Relaxed surfaces of VTi5C3 (C2/m)

Miller indices refer to the conventional cell with roughly a = 5.3 Å, b = 9.2 Å, c = 10.2 Å, beta = 110.3°. A slab's termination, or an adsorbate's site, needn't be the most stable one. Unless it was free, the lattice is the bulk crystal's, which may come from another functional.

A (001) slab (12 C, 20 Ti and 4 V atoms), relaxed in r2SCAN:
36
Lattice="5.2384 0 0 -2.6192 4.6018 0 0 0 31.2207" pbc="T T F"
Ti 0.356 0 7.374
Ti 2.937 1.572 7.379
Ti 0.318 3.03 7.379
C 2.101 0 8.471
C -0.558 1.511 8.498
C 2.062 3.09 8.498
V 3.809 0 9.551
Ti 1.214 1.511 9.673
Ti -1.405 3.09 9.673
Ti 4.014 1.514 12.036
Ti 1.395 3.088 12.036
V 1.421 0 12.15
C 3.134 0 13.195
C 0.547 1.514 13.175
C 3.166 3.087 13.175
Ti 4.884 0 14.341
Ti 2.288 1.557 14.338
Ti -0.332 3.045 14.338
Ti 3.145 0 16.879
Ti 0.503 1.557 16.883
Ti 3.122 3.045 16.883
C 4.895 0 18.025
C 2.244 1.514 18.046
C -0.375 3.087 18.046
V 1.369 0 19.071
Ti 4.015 1.514 19.185
Ti 1.396 3.088 19.185
Ti 1.577 1.511 21.548
Ti -1.042 3.09 21.548
V 4.221 0 21.669
C 0.69 0 22.75
C 3.348 1.511 22.723
C 0.729 3.09 22.723
Ti 2.435 0 23.847
Ti -0.147 1.572 23.842
Ti 2.473 3.03 23.842

A (001) slab (12 C, 20 Ti and 4 V atoms), relaxed in r2SCAN:
36
Lattice="5.2384 0 0 -2.6192 4.6018 0 0 0 31.3852" pbc="T T F"
Ti 1.352 1.531 7.384
Ti -1.267 3.07 7.384
V 3.972 0 7.544
C 0.462 0 8.481
C 3.111 1.517 8.478
C 0.491 3.085 8.478
Ti 2.204 0 9.682
Ti -0.376 1.558 9.68
Ti 2.243 3.044 9.68
Ti 0.468 0 12.193
Ti 3.065 1.557 12.195
Ti 0.446 3.044 12.195
C 2.221 0 13.34
C -0.433 1.514 13.36
C 2.186 3.087 13.36
V 3.934 0 14.387
Ti 1.336 1.515 14.501
Ti -1.283 3.087 14.501
Ti 4.017 1.515 16.884
Ti 1.397 3.087 16.884
V 1.419 0 16.998
C 3.132 0 18.046
C 0.547 1.514 18.025
C 3.167 3.087 18.025
Ti 4.885 0 19.192
Ti 2.288 1.557 19.19
Ti -0.331 3.044 19.19
Ti 3.149 0 21.703
Ti 0.491 1.558 21.706
Ti 3.11 3.044 21.706
C 4.891 0 22.904
C 2.242 1.517 22.907
C -0.377 3.085 22.907
V 1.381 0 23.842
Ti 4.001 1.531 24.001
Ti 1.381 3.07 24.001

A (10-2) slab (36 C, 60 Ti and 12 V atoms), relaxed in r2SCAN:
108
Lattice="9.2035 0 0 0 12.3157 0 0 0 25.304" pbc="T T F"
C 1.501 12.001 7.317
C 4.602 12.016 7.296
C 7.702 12.001 7.317
Ti 3.064 10.598 7.455
Ti 6.14 10.598 7.455
Ti 0 1.132 7.581
Ti 3.051 1.108 7.591
Ti 6.153 1.108 7.591
V 0 10.709 7.578
Ti 0 4.429 7.705
Ti 3.042 4.442 7.696
Ti 6.161 4.442 7.696
C 1.508 5.891 7.663
C 4.602 5.858 7.667
C 7.695 5.891 7.663
Ti 3.089 7.253 7.95
Ti 6.115 7.253 7.95
V 0 7.171 8.004
Ti 1.503 9.032 9.481
Ti 7.701 9.032 9.481
V 4.602 9.104 9.522
C 0 10.52 9.526
C 3.086 10.459 9.5
C 6.118 10.459 9.5
Ti 1.563 11.949 9.495
Ti 4.602 11.949 9.476
Ti 7.64 11.949 9.495
Ti 1.563 2.754 9.638
Ti 7.641 2.754 9.638
Ti 4.602 2.738 9.664
C 3.089 4.217 9.74
C 6.114 4.217 9.74
V 4.602 5.569 9.746
C 0 4.157 9.752
Ti 1.508 5.637 9.831
Ti 7.696 5.637 9.831
Ti 3.084 7.392 11.448
Ti 6.12 7.392 11.448
V 0 7.476 11.531
C 1.517 8.822 11.548
C 4.602 8.843 11.514
C 7.687 8.822 11.548
Ti 0 10.307 11.571
Ti 3.052 10.277 11.565
Ti 6.151 10.277 11.565
Ti 0 1.08 11.717
Ti 3.045 1.094 11.691
Ti 6.159 1.094 11.691
C 1.513 2.542 11.747
C 7.69 2.542 11.747
V 0 3.892 11.733
C 4.602 2.506 11.768
Ti 3.085 3.971 11.827
Ti 6.118 3.971 11.827
Ti 1.516 5.73 13.477
Ti 7.687 5.73 13.477
C 0 7.195 13.536
V 4.602 5.809 13.571
C 3.088 7.159 13.557
C 6.115 7.159 13.557
Ti 1.557 8.607 13.613
Ti 4.602 8.622 13.587
Ti 7.647 8.607 13.613
Ti 1.549 11.74 13.739
Ti 4.602 11.71 13.733
Ti 7.654 11.74 13.739
C 0 0.858 13.79
C 3.085 0.88 13.756
C 6.119 0.88 13.756
V 4.602 2.226 13.773
Ti 1.518 2.309 13.856
Ti 7.685 2.309 13.856
Ti 3.094 4.065 15.473
Ti 6.109 4.065 15.473
V 0 4.132 15.558
C 1.512 5.485 15.563
C 4.602 5.544 15.552
C 7.691 5.485 15.563
Ti 0 6.963 15.64
Ti 3.039 6.947 15.666
Ti 6.165 6.947 15.666
V 0 0.597 15.782
Ti 3.099 0.669 15.823
Ti 6.104 0.669 15.823
Ti 0 10.068 15.828
Ti 3.039 10.068 15.809
Ti 6.165 10.068 15.809
C 4.602 11.497 15.778
C 1.516 11.558 15.804
C 7.687 11.558 15.804
V 4.602 2.53 17.3
Ti 1.513 2.448 17.354
Ti 7.69 2.448 17.354
C 0 3.843 17.637
C 3.094 3.81 17.641
C 6.11 3.81 17.641
Ti 1.56 5.26 17.608
Ti 4.602 5.272 17.599
Ti 7.644 5.26 17.608
Ti 1.551 8.593 17.713
Ti 4.602 8.57 17.723
Ti 7.653 8.593 17.713
V 4.602 11.308 17.726
Ti 1.538 11.419 17.849
Ti 7.666 11.419 17.849
C 0 10.001 18.008
C 3.1 10.016 17.987
C 6.103 10.016 17.987
